Relaxed point defects in Te4O9 (R-3)

Each is one defect in a periodic cell, named by the atoms that it adds and removes. Nearby atoms may have rearranged, and its site needn't be the most stable one. Unless it was free, the lattice is the bulk crystal's, which may come from another functional.

Te in place of one O atom (O71Te33, charge +3, atomic moments summing to 0.9 μB), loosely relaxed in r2SCAN+rVV10:
104
Lattice="0 10.7701 4.8215 9.3272 -5.3851 4.8215 9.3272 5.3851 -4.8215" pbc="T T T"
O 7.734 5.559 -3.416
O 10.284 6.62 -3.379
O 11.534 2.561 -1.817
Te 9.204 5.418 -1.797
O 10.837 8.774 -1.663
O 5.69 5.092 -1.623
Te 12.736 4.928 -1.27
Te 7.809 8.806 -1.214
Te 7.115 2.408 -1.141
O 8.359 4.05 -0.822
O 10.879 5.308 -0.822
O 8.571 6.876 -0.845
Te 6.363 -0.632 1.041
O 14.559 1.336 1.002
O 12.45 2.973 0.972
O 14.933 4.007 0.952
O 9.895 9.404 1.006
O 10.14 12.06 1.035
O 3.208 2.766 1.075
Te 10.405 3.016 1.14
O 5.63 3.832 1.057
Te 10.842 7.576 1.111
O 7.703 10.932 1.071
Te 11.443 13.577 1.119
O 9.785 14.768 1.145
O 5.385 1.121 1.159
Te 6.744 5.588 1.169
Te 16.056 5.729 1.211
Te 15.208 -0.557 1.325
Te 1.228 3.193 1.298
Te 5.697 11.118 1.273
O 5.581 9.219 1.442
O 10.044 -1.433 1.464
O 7.973 0.256 1.453
O 10.519 1.143 1.523
O 5.108 6.548 1.485
O 14.477 6.741 1.482
O 12.46 8.533 1.493
O 14.981 9.361 1.54
O 11.775 5.787 1.611
O 7.819 7.299 1.64
O 3.088 8.307 1.551
O 3.176 -0.776 1.706
O 8.404 3.037 1.656
O 17.823 3.402 1.842
O 13.014 11.523 1.78
O 2.171 5.558 1.871
O 6.749 13.723 1.905
O 12.89 -1.065 2.08
Te 13.969 2.792 2.095
Te 4.743 2.617 2.211
Te 9.264 10.768 2.157
Te 9.491 -0.024 2.668
Te 4.648 8.029 2.666
Te 13.953 8.185 2.686
O 5.79 -0.973 2.931
O 10.591 3.7 2.899
O 7.208 5.093 2.937
O 10.197 7.409 2.881
O 15.444 11.771 2.949
O 16.302 5.239 3.045
O 11.345 -3.253 3.116
O 5.975 11.508 3.129
O 0.849 7.537 3.162
O 12.935 1.63 3.276
O 15.494 2.518 3.272
O 13.466 4.247 3.264
O 8.318 9.56 3.348
O 10.797 10.517 3.321
O 3.781 1.418 3.414
O 6.254 2.378 3.404
O 4.222 4.112 3.359
Te 11.871 5.306 3.44
O 8.733 12.215 3.354
Te 6.966 -2.494 3.495
Te 7.988 3.212 3.495
Te 8.205 7.64 3.462
Te 12.45 11.408 3.596
O 8.549 -1.33 3.745
Te 2.616 5.103 3.679
Te 17.423 7.572 3.705
O 17.611 9.493 3.665
O 10.98 -0.219 3.836
Te 13.009 -0.203 3.79
O 8.803 1.34 3.784
O 3.73 6.793 3.795
O 13.015 6.956 3.78
O 6.185 7.855 3.757
O 15.454 7.963 3.833
O 4.121 9.452 3.84
O 13.343 9.63 3.803
O 1.678 10.296 3.826
Te 3.34 11.288 3.751
O 10.225 6.776 5.42
O 7.683 5.447 5.51
O 10.032 4.025 5.757
Te 5.711 5.843 5.991
Te 10.701 2.101 6.176
Te 11.555 8.171 6.172
O 7.268 8.297 6.43
Te 9.268 5.56 6.496
O 7.921 1.96 6.633
O 12.984 5.932 6.683
Te 9.301 5.449 9.542

Te in place of one O atom (O71Te33, charge +1, atomic moments summing to 0.8 μB), loosely relaxed in r2SCAN+rVV10:
104
Lattice="0 10.7701 4.8215 9.3272 -5.3851 4.8215 9.3272 5.3851 -4.8215" pbc="T T T"
O 7.873 5.674 -3.455
O 9.949 4.021 -3.375
O 10.388 6.674 -3.318
Te 9.371 5.455 -2.203
O 5.685 4.817 -1.803
O 11.636 2.434 -1.678
O 10.929 8.796 -1.499
Te 15.176 2.52 -1.276
Te 7.241 2.564 -1.259
Te 12.864 5.09 -1.197
O 8.486 4.184 -1.102
O 10.907 5.323 -1.051
O 8.698 6.85 -1.1
Te 7.834 8.718 -1.131
O 14.693 1.296 0.965
O 12.513 2.841 0.985
O 14.974 3.883 1.003
O 9.94 9.39 1.043
O 5.395 1.353 1.108
O 3.254 2.898 1.121
Te 10.486 3.058 1.086
O 5.655 3.982 1.061
Te 6.803 5.643 1.144
O 7.749 10.926 1.067
O 10.179 12.05 1.087
Te 15.495 -0.611 1.178
Te 6.08 -0.519 1.184
Te 10.725 7.515 1.179
Te 5.731 11.189 1.245
O 10.413 1.144 1.31
Te 16.155 5.574 1.284
Te 11.449 13.603 1.302
O 9.892 -1.524 1.444
O 7.883 0.122 1.373
O 14.53 6.577 1.43
O 12.456 8.306 1.395
O 14.954 9.176 1.424
O 5.6 9.285 1.432
Te 1.334 3.232 1.467
O 5.178 6.617 1.461
O 3.105 8.291 1.488
O 8.449 3.174 1.587
O 12.755 -0.965 1.726
O 11.598 5.615 1.664
O 7.938 7.33 1.667
O 7.031 13.735 1.704
O 3.428 -0.847 1.813
O 13.007 11.407 1.773
O 2.195 5.516 1.937
O 17.905 3.588 1.966
Te 14.014 2.677 2.138
Te 4.796 2.764 2.235
Te 9.276 10.766 2.181
Te 9.436 0.016 2.525
Te 13.963 8.022 2.609
Te 4.658 8.08 2.635
O 10.659 3.494 2.936
O 7.264 5.175 2.934
O 10.231 7.444 3.016
O 15.366 11.355 3.048
O 11.528 -3.022 3.086
O 5.738 -0.557 3.085
O 16.226 5.116 3.141
O 6 11.696 3.062
O 0.904 7.489 3.195
O 13.034 1.47 3.277
O 15.531 2.393 3.304
O 13.452 4.112 3.297
O 3.796 1.575 3.404
O 6.316 2.501 3.391
O 4.29 4.23 3.406
O 17.586 9.493 3.438
O 8.296 9.575 3.351
O 10.771 10.447 3.372
O 8.773 12.212 3.389
Te 12.936 -0.426 3.517
Te 8.076 3.275 3.452
Te 11.859 5.171 3.491
Te 8.19 7.669 3.528
Te 12.478 11.246 3.582
Te 3.203 11.309 3.638
O 10.941 -0.178 3.676
O 8.785 1.389 3.652
O 13.042 6.771 3.713
Te 17.487 7.639 3.692
O 6.199 7.886 3.724
O 13.28 9.413 3.719
O 8.461 -1.139 3.75
Te 2.659 5.184 3.767
O 3.756 6.859 3.783
O 15.458 7.863 3.768
O 4.093 9.499 3.766
Te 8.576 -3.047 4.082
O 7.726 5.4 5.728
O 10.224 6.59 5.752
O 9.933 3.929 5.911
Te 5.815 5.67 5.95
Te 11.445 8.104 6.029
Te 10.696 2.1 6.187
O 6.352 8.157 6.512
O 13.034 6.023 6.605
O 8.003 1.779 6.653
Te 9.277 5.35 6.995
O 10.896 5.035 8.244

Te in place of one O atom (O71Te33, charge +7, atomic moments summing to 0.8 μB), loosely relaxed in r2SCAN+rVV10:
104
Lattice="0 10.7701 4.8215 9.3272 -5.3851 4.8215 9.3272 5.3851 -4.8215" pbc="T T T"
O 10.068 4.048 -3.47
O 7.866 5.692 -3.454
O 10.28 6.733 -3.467
Te 9.42 5.462 -2.328
O 5.688 4.68 -1.833
O 11.538 2.385 -1.601
O 10.745 8.818 -1.622
Te 7.28 2.796 -1.38
O 8.547 4.185 -1.113
O 10.887 5.288 -1.148
O 8.696 6.795 -1.124
Te 7.867 8.529 -1.108
Te 12.888 5.128 -0.991
O 3.139 2.914 1.015
O 5.626 3.857 1.001
Te 15.469 -0.544 1.145
O 5.243 1.205 1.055
O 14.651 1.298 1.078
Te 10.39 2.946 1.134
O 12.452 2.854 1.086
O 9.835 9.428 1.057
O 10.114 12.085 1.072
O 14.872 3.976 1.151
Te 6.771 5.514 1.197
Te 10.632 7.529 1.2
Te 1.212 3.271 1.315
Te 16.136 5.502 1.251
O 12.395 8.335 1.332
O 5.147 6.509 1.445
O 14.597 6.73 1.358
O 3.078 8.237 1.419
O 15.041 9.355 1.411
Te 11.531 13.545 1.37
O 9.798 -1.541 1.515
O 7.737 0.173 1.539
O 10.297 1.077 1.452
O 5.524 9.238 1.513
O 7.473 10.948 1.47
O 7.137 13.767 1.583
O 12.604 -0.838 1.706
Te 5.975 -0.539 1.686
O 8.401 3.217 1.688
O 11.46 5.606 1.696
O 8.003 7.22 1.693
O 17.61 3.661 1.94
O 2.112 5.557 1.916
O 13.102 11.538 1.877
O 3.694 -1.038 2.047
Te 4.664 2.716 2.176
Te 13.969 2.658 2.213
Te 9.304 10.818 2.248
Te 13.946 8.203 2.421
O 4.638 11.712 2.466
Te 4.538 7.904 2.599
Te 9.315 -0.066 2.692
O 11.779 -3.002 2.985
O 10.622 3.417 3.02
O 7.099 5.154 3.029
Te 6.146 10.347 2.959
O 10.252 7.501 3.067
O 1.08 7.645 3.176
O 15.514 11.513 3.174
O 3.607 1.58 3.32
O 6.179 2.415 3.321
O 4.183 4.191 3.315
O 15.987 5.237 3.257
O 12.985 1.476 3.376
O 13.357 4.159 3.418
O 8.354 9.502 3.4
O 10.836 10.467 3.362
Te 12.862 -0.423 3.543
O 5.66 -0.292 3.509
O 15.449 2.417 3.451
Te 7.892 3.217 3.537
Te 11.61 5.023 3.49
O 8.685 12.182 3.485
O 13.187 6.748 3.626
Te 8.251 7.553 3.557
Te 2.556 5.093 3.725
Te 17.875 7.774 3.7
O 6.199 8.075 3.65
O 4.177 9.512 3.709
O 13.337 9.456 3.674
Te 12.507 11.357 3.679
Te 7.339 -3.011 3.776
O 8.405 -1.296 3.837
O 10.874 -0.221 3.79
O 8.684 1.365 3.779
O 3.731 6.781 3.845
O 15.405 7.777 3.782
Te 3.157 11.462 3.75
Te 14.801 6.064 4.516
O 10.312 6.604 5.744
O 9.909 3.912 5.784
O 7.823 5.606 5.831
Te 11.413 8.302 5.981
Te 10.663 2.052 6.07
Te 5.866 5.914 6.138
O 8.199 1.65 6.793
O 6.639 8.347 6.841
Te 9.393 5.391 6.887
O 11.029 5.063 7.881
O 8.405 4.236 8.135
O 8.938 6.873 8.061

Te in place of one O atom (O71Te33, charge -1, atomic moments summing to 0.7 μB), loosely relaxed in r2SCAN+rVV10:
104
Lattice="0 10.7701 4.8215 9.3272 -5.3851 4.8215 9.3272 5.3851 -4.8215" pbc="T T T"
O 9.922 4.029 -3.329
O 7.889 5.696 -3.334
O 10.397 6.695 -3.197
Te 9.376 5.451 -2.114
O 11.83 2.475 -1.776
O 5.726 4.641 -1.827
O 10.833 8.886 -1.473
Te 7.234 2.595 -1.298
Te 12.888 5.094 -1.241
O 8.491 4.163 -1.038
O 10.901 5.277 -0.986
O 8.706 6.826 -0.985
Te 7.809 8.663 -1.042
O 5.224 1.426 1.002
Te 5.975 -0.433 1.06
O 14.685 1.242 1.058
O 12.501 2.798 1.051
O 3.149 2.984 1.132
O 14.942 3.86 1.12
O 5.588 4.014 1.072
O 10.014 9.421 1.076
O 7.815 10.935 1.055
O 10.221 12.097 1.084
Te 15.541 -0.61 1.194
O 7.692 0.277 1.194
Te 10.488 3.082 1.214
Te 6.821 5.584 1.246
Te 5.784 11.175 1.174
Te 11.468 13.702 1.243
Te 16.177 5.461 1.346
Te 10.724 7.519 1.253
O 10.315 1.195 1.395
O 14.595 6.556 1.398
O 5.233 6.657 1.421
O 12.5 8.231 1.363
O 3.139 8.271 1.44
O 14.99 9.16 1.361
O 5.676 9.271 1.389
Te 1.231 3.247 1.5
O 12.977 11.269 1.622
O 7.139 13.715 1.648
O 12.64 -0.854 1.658
O 8.446 3.342 1.742
O 3.298 -0.751 1.751
O 11.532 5.579 1.764
O 8.06 7.272 1.756
O 2.221 5.555 1.928
O 17.802 3.473 2.012
Te 13.996 2.604 2.209
Te 4.708 2.783 2.215
Te 9.335 10.817 2.189
Te 9.291 -0.009 2.534
Te 14.015 7.995 2.568
Te 4.698 8.088 2.601
O 11.728 -2.987 2.929
O 5.579 -0.407 2.963
O 15.209 11.4 2.967
O 5.987 11.703 2.994
O 10.722 3.455 3.072
O 7.07 5.205 3.069
O 10.302 7.558 3.102
O 16.23 5.09 3.222
O 0.962 7.514 3.165
O 6.228 2.456 3.342
O 8.325 9.624 3.334
O 13.048 1.405 3.363
O 3.682 1.599 3.371
O 15.524 2.336 3.389
O 13.465 4.059 3.37
O 4.22 4.22 3.432
O 10.834 10.553 3.385
O 8.793 12.25 3.373
Te 6.184 -2.74 3.549
Te 12.798 -0.512 3.518
Te 12.606 11.256 3.478
Te 3.272 11.358 3.508
Te 7.965 3.257 3.59
Te 11.889 5.129 3.579
Te 8.241 7.735 3.6
O 8.66 1.449 3.748
O 13.131 6.728 3.676
Te 17.549 7.66 3.675
O 6.236 7.95 3.707
O 15.519 7.879 3.724
O 13.31 9.381 3.669
O 4.082 9.491 3.702
O 10.947 -0.161 3.831
Te 2.63 5.24 3.777
O 3.81 6.864 3.759
Te 8.788 -3.32 3.987
O 7.784 -1.51 3.953
O 10.327 6.501 5.697
O 7.751 5.471 5.766
O 9.946 3.891 5.872
Te 5.79 5.674 5.912
Te 11.491 8.174 5.853
O 9.915 9.139 5.965
Te 10.741 2.053 6.143
O 13.092 5.896 6.483
O 6.426 8.257 6.485
O 8.066 1.71 6.672
Te 9.347 5.353 6.909
O 8.321 4.132 8.206
O 10.928 5.108 8.211

Te in place of one O atom (O71Te33, charge -3, atomic moments summing to 0.7 μB), loosely relaxed in r2SCAN+rVV10:
104
Lattice="0 10.7701 4.8215 9.3272 -5.3851 4.8215 9.3272 5.3851 -4.8215" pbc="T T T"
O 10.252 6.742 -3.454
O 7.835 5.688 -3.407
O 9.987 4.041 -3.325
Te 9.393 5.539 -2.224
O 11.868 2.48 -1.681
O 5.629 4.83 -1.681
O 10.772 8.863 -1.617
O 9.083 1.833 -1.054
Te 12.896 5.086 -1.074
O 10.909 5.392 -1.085
O 8.746 6.946 -1.138
Te 7.752 8.709 -1.11
Te 7.446 2.73 -1.026
O 8.493 4.416 -0.997
O 7.869 11.263 0.221
Te 5.979 10.988 0.381
O 6.139 9.144 0.499
O 14.572 1.199 1.02
O 12.425 2.758 1.016
O 14.833 3.889 0.962
O 3.147 2.891 1.141
Te 10.397 2.962 1.075
O 5.595 3.895 1.074
O 10.04 9.403 1.108
O 10.368 12.138 1.099
O 5.303 1.292 1.166
Te 6.729 5.616 1.168
Te 10.796 7.559 1.175
Te 15.474 -0.627 1.316
Te 1.179 3.287 1.344
Te 16.136 5.471 1.28
Te 11.565 13.694 1.309
Te 6.005 -0.594 1.422
O 14.612 6.67 1.386
O 12.531 8.372 1.426
O 9.905 -1.5 1.466
O 7.788 0.15 1.484
O 10.369 1.102 1.485
O 5.1 6.46 1.465
O 15.053 9.254 1.496
O 8.361 3.065 1.603
O 11.757 5.611 1.56
O 12.722 -0.967 1.822
O 7.856 7.251 1.755
O 13.054 11.305 1.787
O 3.437 -0.742 1.903
O 17.71 3.68 1.868
O 2.131 5.561 1.866
O 7.117 13.792 1.902
Te 13.969 2.641 2.125
Te 4.692 2.731 2.245
Te 9.401 10.864 2.243
Te 9.34 -0.093 2.639
Te 4.602 8.13 2.616
Te 14.035 8.051 2.618
O 10.52 3.609 2.888
O 7.179 5.069 2.956
O 10.354 7.297 2.981
O 15.578 2.262 3.148
O 15.87 4.949 3.084
O 15.314 11.583 3.104
O 11.476 -2.898 3.239
O 0.947 7.592 3.186
Te 6.262 10.964 3.185
O 5.647 -0.491 3.286
O 12.985 1.468 3.331
O 13.328 4.041 3.302
O 6.22 2.475 3.412
O 4.191 4.214 3.406
Te 11.801 5.235 3.404
O 10.911 10.52 3.43
O 3.726 1.595 3.489
Te 7.981 3.225 3.466
O 8.333 9.38 3.542
Te 12.88 -0.411 3.621
Te 12.634 11.297 3.643
Te 7.214 -2.927 3.683
O 8.692 1.333 3.731
Te 2.579 5.22 3.694
O 3.711 6.848 3.75
O 13.111 6.772 3.676
Te 8.09 7.526 3.659
Te 3.047 11.289 3.722
O 8.442 -1.315 3.808
O 10.875 -0.162 3.782
O 15.532 7.826 3.801
Te 17.635 7.772 3.838
O 13.404 9.429 3.774
O 3.654 9.439 3.935
O 6.191 7.732 3.958
O 9.822 3.941 5.834
O 7.738 5.621 5.809
O 10.182 6.587 5.865
Te 10.592 2.096 6.118
Te 5.759 5.775 6.072
O 12.296 2.853 6.179
Te 11.484 8.089 6.193
O 12.881 6.141 6.74
O 6.838 8.303 6.707
O 8.086 1.521 6.94
Te 9.239 5.363 6.958
O 8.136 4.228 7.992
O 8.757 6.827 8.142
O 10.663 5.071 8.198

O in place of one Te atom (O73Te31, charge +2, atomic moments summing to 1.7 μB), loosely relaxed in r2SCAN+rVV10:
104
Lattice="0 10.7701 4.8215 9.3272 -5.3851 4.8215 9.3272 5.3851 -4.8215" pbc="T T T"
O 9.887 3.919 -3.41
O 7.823 5.689 -3.428
O 10.382 6.575 -3.412
Te 9.348 5.385 -2.248
O 5.562 4.681 -1.872
O 10.717 8.985 -1.774
O 11.567 2.405 -1.695
Te 7.163 2.611 -1.353
Te 7.924 8.626 -1.252
Te 12.87 4.976 -1.215
O 8.794 6.855 -1.204
O 8.392 4.177 -1.105
O 10.855 5.182 -1.101
O 5.319 1.315 1.025
O 3.188 2.915 1.014
O 10.248 11.903 1.037
Te 15.45 -0.546 1.132
O 14.596 1.318 1.073
O 12.416 2.817 1.076
O 5.687 3.994 1.053
O 14.829 3.971 1.09
O 7.769 10.871 1.109
Te 5.739 11.13 1.123
Te 1.133 3.09 1.214
O 8.169 6.366 1.235
Te 6.104 -0.578 1.305
Te 10.54 3.195 1.282
Te 16.087 5.552 1.255
Te 10.711 7.353 1.291
Te 11.467 13.602 1.269
O 14.542 6.691 1.398
O 3.191 8.306 1.392
O 12.401 8.291 1.43
O 9.714 9.113 1.412
O 5.736 9.217 1.424
O 14.917 9.365 1.376
O 9.805 -1.411 1.491
O 7.784 0.313 1.5
O 10.209 1.327 1.492
O 11.781 5.498 1.532
O 5.399 6.594 1.494
O 7.034 13.756 1.611
O 12.53 -0.731 1.655
O 17.763 3.358 1.723
O 2.392 5.676 1.713
O 3.369 -0.963 1.781
Te 6.828 5.32 1.794
O 13.071 11.491 1.824
O 8.134 3.726 2.074
Te 4.642 2.633 2.183
Te 13.992 2.698 2.23
Te 9.308 10.792 2.201
Te 4.681 8.066 2.547
Te 13.99 8.141 2.561
Te 9.305 0.052 2.666
O 11.877 -2.911 2.943
O 5.892 11.719 2.925
O 5.575 -0.503 3.126
O 10.669 3.676 3.14
O 16.358 5.15 3.086
O 10.474 6.918 3.145
O 0.955 7.434 3.056
O 7.652 8.412 3.167
O 15.43 11.596 3.175
O 3.573 1.48 3.294
O 4.151 4.109 3.317
O 13.024 1.509 3.396
O 6.112 2.343 3.416
O 15.533 2.432 3.366
O 13.415 4.168 3.395
Te 11.862 5.367 3.435
O 10.765 10.475 3.44
O 8.702 12.187 3.386
Te 12.846 -0.41 3.498
Te 2.606 5.211 3.53
Te 3.325 11.354 3.463
O 6.679 5.092 3.621
Te 17.537 7.7 3.563
O 7.961 9.658 3.624
Te 12.497 11.357 3.624
Te 7.279 -2.877 3.679
O 13.15 6.811 3.726
O 15.518 7.993 3.691
O 4.162 9.464 3.709
O 13.303 9.484 3.712
O 8.418 -1.187 3.803
O 10.851 -0.092 3.758
O 8.686 1.495 3.768
O 3.952 6.82 3.761
O 6.491 7.977 3.764
Te 7.731 3.233 3.917
O 10.01 3.994 5.899
O 7.834 5.55 5.948
O 10.295 6.634 5.892
Te 10.769 2.125 6.037
Te 11.375 8.327 5.969
Te 5.876 5.898 6.129
O 13.055 5.836 6.419
O 7.987 1.865 6.548
O 6.897 8.34 6.684
Te 9.388 5.411 7.026
O 8.424 4.208 8.226
O 10.924 5.15 8.192
O 8.881 6.888 8.202

O in place of one Te atom (O73Te31, charge +4), loosely relaxed in r2SCAN+rVV10:
104
Lattice="0 10.7701 4.8215 9.3272 -5.3851 4.8215 9.3272 5.3851 -4.8215" pbc="T T T"
O 9.752 3.875 -3.368
O 7.726 5.612 -3.393
O 10.223 6.48 -3.435
Te 9.242 5.348 -2.198
O 11.622 2.434 -1.853
O 10.629 8.698 -1.793
O 5.536 4.805 -1.719
Te 7.181 2.46 -1.289
Te 12.805 4.896 -1.263
Te 7.867 8.642 -1.301
O 8.35 4.092 -1.058
O 10.781 5.197 -1.086
O 8.6 6.76 -1.076
Te 10.985 7.519 0.894
O 10.255 11.942 0.926
O 5.26 1.252 1.013
O 3.105 2.758 1.012
O 5.548 3.852 1.01
O 14.573 1.331 1.086
O 12.357 2.916 1.125
O 14.781 4.041 1.125
O 12.187 5.776 1.104
Te 11.4 13.742 1.125
Te 6.052 -0.529 1.25
Te 1.083 2.977 1.168
Te 10.342 3.101 1.203
Te 16.133 5.596 1.231
O 12.552 8.547 1.24
O 9.916 9.164 1.249
O 7.814 10.687 1.207
Te 15.332 -0.594 1.263
O 14.674 6.887 1.273
Te 6.639 5.363 1.396
Te 5.772 10.761 1.375
O 9.853 -1.465 1.527
O 7.801 0.228 1.462
O 10.316 1.247 1.602
O 3.229 -0.822 1.691
O 12.583 -0.753 1.746
O 17.666 3.265 1.684
O 3.22 8.226 1.657
O 13.442 11.9 1.742
O 6.862 13.672 1.726
O 2.037 5.542 1.812
O 5.12 6.45 1.772
O 8.421 3.298 1.896
O 5.864 8.928 2.091
Te 9.441 10.804 2.135
Te 4.581 2.603 2.195
Te 13.934 2.715 2.2
O 7.894 7.948 2.278
Te 14.133 8.365 2.378
Te 9.285 -0.021 2.698
O 10.609 6.897 2.721
O 11.933 -2.993 2.941
O 10.654 4.164 2.899
Te 12.036 5.524 2.94
Te 4.54 7.814 3.014
O 5.535 -0.594 3.057
O 16.381 5.179 3.062
O 0.898 7.608 3.093
O 6.004 11.517 3.09
O 6.95 5.003 3.19
O 15.57 11.445 3.227
O 6.134 2.338 3.309
O 4.05 4.099 3.27
O 10.991 10.559 3.266
O 3.604 1.43 3.375
O 12.934 1.566 3.408
O 15.415 2.528 3.444
O 13.335 4.239 3.425
O 8.788 12.127 3.377
Te 17.564 7.792 3.52
O 8.256 8.151 3.467
O 13.385 9.653 3.54
Te 12.658 11.531 3.522
Te 12.821 -0.351 3.595
Te 2.379 5.008 3.598
O 13.151 6.922 3.577
O 15.531 8.116 3.593
Te 3.254 11.307 3.553
O 8.314 -1.275 3.74
Te 7.794 3.21 3.726
Te 7.302 -3.013 3.77
O 10.81 -0.205 3.811
O 8.663 1.382 3.823
O 8.692 9.393 3.754
O 3.404 6.654 3.931
O 4.035 9.316 4.02
O 5.871 7.213 4.476
O 7.858 5.78 5.729
O 9.996 4.02 5.795
O 10.392 6.639 5.788
O 5.66 4.285 5.976
Te 11.454 8.344 5.988
Te 10.8 2.155 6.1
Te 6.032 6.213 6.144
O 8.047 1.841 6.528
O 13.133 5.637 6.575
O 6.714 8.068 6.744
Te 9.415 5.445 6.899
O 8.342 4.287 8.012
O 8.938 6.901 8.107
O 10.877 5.119 8.151

O in place of one Te atom (O73Te31, charge -2), loosely relaxed in r2SCAN+rVV10:
104
Lattice="0 10.7701 4.8215 9.3272 -5.3851 4.8215 9.3272 5.3851 -4.8215" pbc="T T T"
O 9.861 3.925 -3.401
O 7.801 5.662 -3.428
O 10.317 6.586 -3.4
Te 9.324 5.392 -2.237
O 5.587 4.752 -1.793
O 10.635 9.052 -1.802
O 11.552 2.4 -1.665
Te 7.148 2.589 -1.274
Te 7.904 8.666 -1.285
Te 12.849 4.994 -1.214
O 8.692 6.82 -1.154
O 8.412 4.164 -1.108
O 10.837 5.229 -1.105
O 5.252 1.213 1.048
O 5.51 3.893 1.033
O 14.611 1.333 1.104
O 3.093 2.814 1.053
O 12.411 2.78 1.109
O 14.843 3.971 1.067
O 7.727 10.989 1.075
O 10.184 11.906 1.125
Te 15.393 -0.521 1.191
Te 1.132 3.107 1.203
Te 16.088 5.563 1.187
Te 5.742 11.271 1.154
Te 6.072 -0.606 1.287
Te 10.448 3.165 1.323
Te 7.068 5.474 1.272
O 14.569 6.688 1.346
O 9.667 9.181 1.32
Te 11.397 13.54 1.305
O 5.609 6.824 1.422
Te 10.527 7.301 1.363
O 3.226 8.336 1.419
O 12.437 8.273 1.419
O 5.687 9.382 1.387
O 14.953 9.362 1.39
O 9.833 -1.422 1.484
O 7.761 0.253 1.495
O 10.235 1.237 1.457
O 12.608 -0.794 1.716
O 17.711 3.304 1.698
O 11.628 5.454 1.681
O 2.452 5.681 1.683
O 8.72 6.365 1.661
O 6.959 13.752 1.69
O 3.328 -0.976 1.797
O 8.293 3.346 1.767
O 13.068 11.495 1.836
Te 4.669 2.671 2.146
Te 13.948 2.744 2.24
Te 9.197 10.732 2.27
Te 13.938 8.123 2.527
Te 4.784 8.12 2.55
Te 9.309 0.04 2.656
O 11.768 -2.903 3.041
O 16.386 5.179 3.037
O 0.968 7.41 3.034
O 5.892 11.743 3.003
O 5.565 -0.575 3.128
O 6.895 5.058 3.128
O 10.558 3.543 3.158
O 10.641 7.19 3.24
O 7.698 8.373 3.23
O 15.427 11.568 3.172
O 3.626 1.484 3.298
O 13.04 1.485 3.428
O 6.155 2.361 3.363
O 15.522 2.466 3.358
O 4.11 4.077 3.377
O 13.386 4.128 3.396
O 10.76 10.458 3.428
O 8.704 12.237 3.407
Te 2.641 5.256 3.521
Te 17.492 7.673 3.516
Te 3.29 11.345 3.538
Te 12.859 -0.411 3.565
Te 7.812 3.308 3.617
Te 11.81 5.403 3.594
O 15.524 8.009 3.643
O 8.076 9.739 3.632
Te 12.469 11.315 3.636
Te 7.254 -2.886 3.676
O 3.997 6.817 3.707
O 13.259 6.769 3.708
O 4.094 9.489 3.708
O 13.323 9.487 3.732
O 8.436 -1.248 3.776
O 10.859 -0.124 3.76
O 8.657 1.411 3.776
O 6.417 8.138 3.797
O 10.015 3.993 5.928
O 7.83 5.537 5.931
O 10.25 6.643 5.94
Te 10.824 2.15 6.03
Te 11.387 8.283 6.033
Te 5.875 5.87 6.126
O 7.999 1.871 6.499
O 13.023 5.967 6.501
O 6.895 8.285 6.679
Te 9.366 5.392 7.042
O 8.408 4.187 8.222
O 10.89 5.137 8.225
O 8.841 6.84 8.239

O in place of one Te atom (O73Te31, charge -4), loosely relaxed in r2SCAN+rVV10:
104
Lattice="0 10.7701 4.8215 9.3272 -5.3851 4.8215 9.3272 5.3851 -4.8215" pbc="T T T"
O 9.867 3.933 -3.394
O 7.822 5.696 -3.425
O 10.291 6.607 -3.435
Te 9.338 5.413 -2.247
O 5.501 4.503 -2.038
O 11.793 2.503 -1.729
O 10.678 8.825 -1.701
O 8.702 1.577 -1.379
Te 7.127 2.672 -1.354
Te 12.85 5 -1.286
Te 7.881 8.63 -1.206
O 8.373 4.239 -1.114
O 10.838 5.248 -1.111
O 8.727 6.827 -1.131
Te 15.497 -0.607 1.038
O 5.218 1.232 0.999
O 14.699 1.251 1.04
O 3.085 2.861 1.017
O 5.543 3.916 1.019
Te 6.093 -0.609 1.141
O 12.459 2.654 1.076
O 14.873 3.881 1.085
O 7.811 10.86 1.234
Te 5.781 11.106 1.158
O 10.231 11.958 1.203
Te 1.144 3.14 1.263
Te 10.523 3.147 1.349
Te 16.124 5.457 1.272
O 14.642 6.649 1.288
O 14.951 9.311 1.318
Te 11.456 13.622 1.257
O 12.374 -0.588 1.422
Te 6.952 5.65 1.38
Te 10.438 7.329 1.432
O 12.437 8.173 1.387
O 9.905 9.238 1.447
O 10.148 1.233 1.49
O 3.21 8.235 1.495
O 7.676 0.359 1.582
O 5.395 6.751 1.61
O 5.714 9.27 1.575
O 7.129 13.757 1.572
O 9.644 -1.452 1.705
O 3.244 -0.829 1.698
O 11.619 5.251 1.659
O 13.044 11.386 1.7
O 17.71 3.381 1.791
O 8.456 6.83 1.753
O 8.401 3.485 1.86
O 2.105 5.572 1.857
Te 4.677 2.689 2.094
Te 13.984 2.59 2.221
Te 9.317 10.8 2.409
Te 13.959 8.059 2.471
O 11.825 -2.834 2.631
Te 9.226 0.094 2.721
Te 4.697 8.114 2.829
O 5.887 11.798 2.94
O 5.51 -0.695 2.983
O 15.316 11.649 2.976
O 16.291 5.106 3.144
O 10.707 3.388 3.203
O 6.89 5.104 3.203
O 10.703 6.961 3.25
O 0.941 7.603 3.158
Te 12.683 -0.599 3.252
O 3.666 1.498 3.275
O 6.166 2.394 3.315
O 4.104 4.115 3.325
Te 3.227 11.559 3.331
O 13.122 1.317 3.375
O 15.565 2.329 3.362
O 13.477 3.992 3.391
Te 7.167 -2.804 3.562
Te 11.906 5.237 3.558
O 13.314 6.68 3.626
Te 17.528 7.722 3.583
O 15.539 7.983 3.598
O 10.936 10.664 3.558
Te 12.708 11.352 3.581
Te 7.799 3.351 3.659
Te 2.542 5.136 3.669
O 13.361 9.441 3.668
O 3.87 9.588 3.723
O 10.796 -0.107 3.787
O 3.653 6.767 3.782
O 8.312 -1.177 3.852
O 8.624 1.462 3.856
O 8.54 9.803 3.953
O 6.021 8.008 4.07
O 9.177 8.559 4.109
Te 10.922 8.412 5.486
O 10.153 6.649 5.786
O 9.97 4.022 5.926
O 7.775 5.542 5.865
Te 5.8 5.841 5.932
Te 10.784 2.155 6.136
O 13.075 5.863 6.352
O 8.088 1.754 6.608
O 6.965 8.363 6.551
Te 9.294 5.447 6.98
O 10.815 5.326 8.142
O 8.337 4.247 8.198
O 8.746 6.9 8.158
